Relaxed point defects in CN2Hf3 (Immm)

Each is one defect in a periodic cell, named by the atoms that it adds and removes. Nearby atoms may have rearranged, and its site needn't be the most stable one. Unless it was free, the lattice is the bulk crystal's, which may come from another functional.

One Hf vacancy (C9Hf26N18), relaxed in r2SCAN:
53
Lattice="-4.8427 -4.8523 -6.8365 4.8427 -4.8523 -6.8365 4.8427 -4.8523 6.8365" pbc="T T T"
Hf 1.614 -11.303 -9.106
Hf 1.614 -8.106 -9.106
N 4.756 -11.394 -6.837
N 1.614 -11.308 -6.837
Hf 3.309 -9.705 -6.837
N 1.614 -8.101 -6.837
N -1.527 -8.015 -6.837
N 4.756 -8.015 -6.837
Hf 0.011 -6.425 -6.837
Hf 3.218 -6.425 -6.837
C -4.832 -4.852 -6.837
C -1.625 -4.852 -6.837
C 1.614 -4.852 -6.837
Hf 1.614 -11.303 -4.567
Hf 4.875 -11.272 -4.606
C 3.233 -9.705 -4.564
Hf 1.614 -8.106 -4.567
Hf 4.875 -8.138 -4.606
N -3.228 -6.465 -4.557
N -0.005 -6.465 -4.55
N 3.233 -6.465 -4.55
Hf -1.602 -4.852 -4.56
Hf 1.614 -4.852 -4.578
Hf 4.83 -4.852 -4.56
N -3.228 -3.239 -4.557
N -0.005 -3.239 -4.55
N 3.233 -3.239 -4.55
C 6.457 -9.705 -4.501
N 1.614 -11.318 -2.28
N 4.838 -11.317 -2.286
Hf 3.241 -9.705 -2.276
Hf 6.457 -9.705 -2.259
N 1.614 -8.092 -2.28
N 4.838 -8.092 -2.286
C -1.61 -4.852 -2.273
C 1.614 -4.852 -2.335
C 4.838 -4.852 -2.273
Hf 0.033 -6.419 -2.231
Hf 3.196 -6.419 -2.231
Hf 0.033 -3.285 -2.231
Hf 3.196 -3.285 -2.231
Hf 1.614 -8.054 0
Hf 4.853 -8.132 0
Hf 8.061 -8.132 0
N 3.315 -6.541 0
Hf 4.763 -4.852 0
Hf 1.614 -1.65 0
Hf 3.196 -6.419 2.231
Hf 3.196 -3.285 2.231
C 4.838 -4.852 2.273
N 3.233 -6.465 4.55
Hf 4.83 -4.852 4.56
N 3.233 -3.239 4.55
